Relaxed structures from a DFT study of the gas-phase abstraction Ir(EtCp)(cod) + CH3 → Ir(cyclo[C(CH2CH2)CHCHCHCH])(cod) + CH4; cod: 1,5-cyclooctadiene

They can include metastable forms and fragments. Learned potentials proposed many of the starting structures.

A free molecule (15 C, 20 H and 1 Ir atoms, doublet), relaxed in ωB97X-D3(BJ):
36
pbc="F F F"
Ir -0.41 -0.002 -0.555
C -0.899 -2.631 2.093
H -0.966 -3.344 2.919
H -0.654 -1.587 2.307
C -0.905 -3.108 0.679
H -1.547 -4.003 0.582
H 0.109 -3.45 0.384
C -1.351 -2.07 -0.317
C -0.827 -1.888 -1.646
H -0.044 -2.501 -2.095
C -1.546 -0.832 -2.296
H -1.425 -0.502 -3.326
C -2.459 -0.3 -1.328
H -3.162 0.516 -1.493
C -2.358 -1.089 -0.127
H -2.937 -0.947 0.785
C 1.412 -0.186 0.475
H 1.591 -1.226 0.777
C 1.648 0.114 -0.915
H 2.003 -0.721 -1.534
C 2.103 1.474 -1.42
H 2.039 1.45 -2.519
H 3.167 1.651 -1.173
C 1.207 2.602 -0.89
H 1.149 3.415 -1.631
H 1.637 3.058 0.016
C -0.203 2.09 -0.589
H -0.993 2.555 -1.19
C -0.592 1.646 0.725
H -1.64 1.821 1.001
C 0.351 1.598 1.917
H -0.176 1.071 2.729
H 0.561 2.616 2.297
C 1.646 0.842 1.585
H 2.445 1.537 1.285
H 2.022 0.329 2.484

The reactants' complex (16 C, 24 H and 1 Ir atoms, doublet), relaxed in ωB97X-D3(BJ):
41
pbc="F F F"
Ir -0.4 0.282 0.439
C 0.243 -3.443 0.562
H -0.012 -4.495 0.359
H 0.141 -2.868 -0.371
H 1.304 -3.412 0.86
C -0.659 -2.859 1.647
H -0.559 -3.448 2.576
H -1.715 -2.949 1.343
C -0.381 -1.414 1.961
C 0.881 -0.764 2
H 1.843 -1.222 1.774
C 0.684 0.615 2.362
H 1.477 1.352 2.48
C -0.71 0.826 2.587
H -1.181 1.747 2.924
C -1.37 -0.416 2.283
H -2.442 -0.604 2.354
C -1.553 -0.454 -1.152
H -2.086 -1.37 -0.864
C -2.113 0.778 -0.65
H -3.022 0.681 -0.043
C -2.013 2.109 -1.379
H -2.38 2.885 -0.688
H -2.684 2.13 -2.258
C -0.564 2.432 -1.768
H -0.404 3.521 -1.75
H -0.353 2.12 -2.804
C 0.426 1.758 -0.815
H 1.05 2.454 -0.243
C 1.01 0.473 -1.102
H 2.03 0.313 -0.732
C 0.676 -0.349 -2.338
H 1.149 -1.337 -2.209
H 1.133 0.095 -3.243
C -0.839 -0.536 -2.503
H -1.258 0.215 -3.192
H -1.048 -1.512 -2.969
C 3.92 1.667 1.144
H 4.026 0.581 1.193
H 3.417 2.125 0.29
H 4.337 2.291 1.936
